Relaxed surfaces of ZnCo7 (Fm-3m)

Miller indices refer to the conventional cell with roughly a = 7.1 Å. A slab's termination, or an adsorbate's site, needn't be the most stable one. Unless it was free, the lattice is the bulk crystal's, which may come from another functional.

A (111) slab (21 Co and 3 Zn atoms, net moment 38.4 μB), relaxed in r2SCAN with the first 8 atoms held:
24
Lattice="5.0156 0 0 -2.5078 4.3436 0 0 0 24.258" pbc="T T F"
Co 0 1.448 11.105
Co 2.508 1.448 11.105
Co -1.254 3.62 11.105
Co 1.254 3.62 11.105
Co 1.254 0.724 13.153
Co 3.762 0.724 13.153
Zn 0 2.896 13.153
Co 2.508 2.896 13.153
Co 1.269 0.733 7.047
Co 3.746 0.733 7.047
Co 2.508 2.878 7.047
Co 0 2.896 7.094
Co 2.508 0.003 9.036
Co 1.257 2.17 9.036
Co 3.759 2.17 9.036
Zn 0 0 9.075
Co 0 0 15.142
Co 2.508 0.018 15.222
Co 1.27 2.163 15.222
Co 3.746 2.163 15.222
Co 0 1.447 17.132
Co -1.254 3.62 17.132
Co 1.254 3.62 17.132
Zn 2.508 1.448 17.494

A (110) slab (35 Co and 5 Zn atoms, net moment 63.3 μB), relaxed in r2SCAN:
40
Lattice="5.0156 0 0 0 7.0931 0 0 0 26.5589" pbc="T T F"
Co 1.254 1.869 7.254
Co 3.761 1.869 7.254
Zn 0 6.894 8.005
Co 2.508 0.056 8.316
Co 2.508 3.604 8.286
Co 0 3.592 8.418
Co 1.237 1.706 9.533
Co 3.779 1.706 9.533
Co 1.269 5.362 9.494
Co 3.746 5.362 9.494
Co 2.508 0.008 10.819
Co 0 3.544 10.79
Zn 2.508 3.531 10.757
Co 0 7.059 10.758
Co 1.247 1.764 12.031
Co 3.769 1.764 12.031
Co 1.259 5.31 12.009
Co 3.757 5.31 12.009
Co 2.508 3.544 13.279
Co 0 3.556 13.279
Zn 0 7.064 13.279
Co 2.508 7.081 13.279
Co 1.247 1.764 14.528
Co 3.769 1.764 14.528
Co 1.259 5.31 14.549
Co 3.757 5.31 14.549
Co 2.508 0.008 15.74
Co 0 3.544 15.769
Zn 2.508 3.531 15.801
Co 0 7.059 15.801
Co 1.237 1.706 17.026
Co 3.779 1.706 17.026
Co 1.269 5.362 17.065
Co 3.746 5.362 17.065
Co 0 3.592 18.141
Co 2.508 0.056 18.242
Co 2.508 3.604 18.273
Zn 0 6.894 18.554
Co 1.254 1.869 19.305
Co 3.761 1.869 19.305

A (331) slab (49 Co and 7 Zn atoms, net moment 89 μB), relaxed in r2SCAN with the first 24 atoms held:
56
Lattice="5.0156 0 0 2.5078 10.9312 0 0 0 26.2245" pbc="T T F"
Co 2.508 1.151 11.078
Zn 5.016 1.151 11.078
Co 3.762 6.616 11.078
Co 6.269 6.616 11.078
Co 1.254 3.164 11.892
Co 3.762 3.164 11.892
Co 2.508 8.63 11.892
Co 5.016 8.63 11.892
Zn 2.508 5.178 12.705
Co 5.016 5.178 12.705
Co 3.762 10.643 12.705
Co 6.269 10.643 12.705
Co 2.508 1.726 13.519
Co 5.016 1.726 13.519
Co 3.762 7.192 13.519
Co 6.269 7.192 13.519
Co 1.254 3.74 14.333
Co 3.762 3.74 14.333
Co 2.508 9.205 14.333
Zn 5.016 9.205 14.333
Co 1.254 0.288 15.146
Co 3.762 0.288 15.146
Co 2.508 5.753 15.146
Co 5.016 5.753 15.146
Co 1.25 1.978 7.268
Co 3.766 1.978 7.268
Zn 2.508 4.143 7.631
Co 5.016 3.996 7.957
Co 5.016 0.516 8.678
Co 2.508 0.563 8.785
Co 3.768 6.014 8.757
Co 6.264 6.014 8.757
Zn 5.016 8.167 9.177
Co 1.263 2.626 9.461
Co 3.752 2.626 9.461
Co 2.508 8.002 9.523
Co 2.508 4.615 10.25
Co 5.016 4.585 10.342
Co 3.755 10.016 10.256
Co 6.277 10.016 10.256
Co 2.508 2.272 15.947
Zn 5.016 2.309 15.935
Co 3.768 7.753 15.997
Co 6.263 7.753 15.997
Co 2.508 9.754 16.679
Co 1.271 4.343 16.751
Co 3.744 4.343 16.751
Co 5.016 9.762 16.797
Co 1.259 0.787 17.512
Co 3.757 0.787 17.512
Co 5.016 6.24 17.539
Zn 2.508 6.539 17.766
Co 2.508 2.775 18.244
Co 5.016 2.79 18.322
Co 1.254 4.704 19.01
Co 3.761 4.704 19.01

A (100) slab (21 Co and 3 Zn atoms, net moment 38.4 μB), relaxed in r2SCAN with the first 8 atoms held:
24
Lattice="5.0156 0 0 0 5.0156 0 0 0 22.8863" pbc="T T F"
Co 0 0 10.557
Co 2.508 0 10.557
Co 0 2.508 10.557
Zn 2.508 2.508 10.557
Co 1.254 1.254 12.33
Co 3.762 1.254 12.33
Co 1.254 3.762 12.33
Co 3.762 3.762 12.33
Zn 0 0 6.89
Co 2.508 0 7.094
Co 0 2.508 7.094
Co 2.508 2.508 7.149
Co 1.242 1.242 8.78
Co 3.773 1.242 8.78
Co 1.242 3.773 8.78
Co 3.773 3.773 8.78
Zn 0 0 14.107
Co 2.508 0 14.114
Co 0 2.508 14.114
Co 2.508 2.508 14.101
Co 1.268 1.268 15.83
Co 3.748 1.268 15.83
Co 1.268 3.748 15.83
Co 3.748 3.748 15.83
